Relaxed crystal structures

LiMg6Ga (Amm2), relaxed in r2SCAN:
{"group": "Amm2", "cell": {"a": 4.963, "b": 6.287, "c": 10.691}, "sites": [["Li", "2a", 0, 0, 0], ["Mg", "2a", 0, 0, 0.4972], ["Mg", "2b", 0.5, 0, 0.6677], ["Mg", "4d", 0, 0.2437, 0.2448], ["Mg", "4e", 0.5, 0.2464, 0.9208], ["Ga", "2b", 0.5, 0, 0.1649]]}

MgGaSi (P4/nmm), relaxed in r2SCAN:
{"group": "P4/nmm", "origin": 1, "cell": {"a": 4.16, "c": 6.511}, "sites": [["Ga", "2a", 0, 0, 0], ["Si", "2c", 0, 0.5, 0.2382], ["Mg", "2c", 0, 0.5, 0.6486]]}

MgGa2 (I4/mmm), relaxed in r2SCAN:
{"group": "I4/mmm", "cell": {"a": 3.033, "c": 11.936}, "sites": [["Mg", "2a", 0, 0, 0], ["Ga", "4e", 0, 0, 0.3291]]}

MgGa (Cmcm), relaxed in r2SCAN:
{"group": "Cmcm", "cell": {"a": 3.989, "b": 9.687, "c": 4.091}, "sites": [["Mg", "4c", 0, 0.1411, 0.25], ["Ga", "4c", 0, 0.4232, 0.25]]}

Mg2Ga2H (Amm2), relaxed in r2SCAN:
{"group": "Amm2", "cell": {"a": 4.129, "b": 4.082, "c": 9.665}, "sites": [["Mg", "2a", 0, 0, 0.15], ["Mg", "2b", 0.5, 0, 0.8756], ["Ga", "2a", 0, 0, 0.4337], ["Ga", "2b", 0.5, 0, 0.595], ["H", "2a", 0, 0, 0.9257]]}

Mg3GaH (Pm-3m), relaxed in r2SCAN:
{"group": "Pm-3m", "cell": {"a": 4.312}, "sites": [["Ga", "1a", 0, 0, 0], ["H", "1b", 0.5, 0.5, 0.5], ["Mg", "3c", 0, 0.5, 0.5]]}

Mg2GaBi2 (P-3m1), relaxed in PBEsol:
{"group": "P-3m1", "cell": {"a": 4.637, "c": 7.408}, "sites": [["Ga", "1a", 0, 0, 0], ["Bi", "2d", "1/3", "2/3", 0.2145], ["Mg", "2d", "1/3", "2/3", 0.6225]]}

MgGa2 (Cmcm), relaxed in r2SCAN:
{"group": "Cmcm", "cell": {"a": 4.051, "b": 13.081, "c": 4.12}, "sites": [["Mg", "4c", 0, 0.0896, 0.25], ["Ga", "4c", 0, 0.7495, 0.25], ["Ga", "4c", 0, 0.4221, 0.25]]}

MgGa2 (Cmmm), relaxed in r2SCAN:
{"group": "Cmmm", "cell": {"a": 12.65, "b": 4.131, "c": 4.145}, "sites": [["Mg", "4g", 0.3403, 0, 0], ["Ga", "4h", 0.1711, 0, 0.5], ["Ga", "2c", 0.5, 0, 0.5], ["Ga", "2a", 0, 0, 0]]}

Mg2InGa3 (Cmmm), relaxed in r2SCAN:
{"group": "Cmmm", "cell": {"a": 13.135, "b": 4.309, "c": 4.15}, "sites": [["Mg", "4g", 0.3359, 0, 0], ["Ga", "4h", 0.1771, 0, 0.5], ["Ga", "2c", 0.5, 0, 0.5], ["In", "2a", 0, 0, 0]]}

MgCdGa (F-43m), relaxed in PBEsol:
{"group": "F-43m", "cell": {"a": 6.376}, "sites": [["Cd", "4a", 0, 0, 0], ["Mg", "4b", 0.5, 0.5, 0.5], ["Ga", "4c", 0.25, 0.25, 0.25]]}

MgGaSn (F-43m), relaxed in PBEsol:
{"group": "F-43m", "cell": {"a": 6.71}, "sites": [["Ga", "4a", 0, 0, 0], ["Mg", "4b", 0.5, 0.5, 0.5], ["Sn", "4c", 0.25, 0.25, 0.25]]}

Mg3Ga5 (P4/mmm), relaxed in r2SCAN:
{"group": "P4/mmm", "cell": {"a": 4.198, "c": 8.248}, "sites": [["Mg", "1a", 0, 0, 0], ["Mg", "1c", 0.5, 0.5, 0], ["Mg", "1b", 0, 0, 0.5], ["Ga", "1d", 0.5, 0.5, 0.5], ["Ga", "4i", 0, 0.5, 0.25]]}

MgGa2 (Fd-3m), relaxed in r2SCAN:
{"group": "Fd-3m", "origin": 2, "cell": {"a": 7.615}, "sites": [["Mg", "8a", 0.125, 0.125, 0.125], ["Ga", "16d", 0.5, 0.5, 0.5]]}

MgGa2 (Imma), relaxed in r2SCAN:
{"group": "Imma", "cell": {"a": 4.187, "b": 6.737, "c": 7.86}, "sites": [["Mg", "4e", 0, 0.25, 0.57], ["Ga", "8h", 0, 0.0523, 0.1556]]}

MgGa2 (Imma), relaxed in PBEsol:
{"group": "Imma", "cell": {"a": 4.464, "b": 6.33, "c": 7.779}, "sites": [["Mg", "4e", 0, 0.25, 0.543], ["Ga", "8h", 0, 0.0398, 0.1632]]}
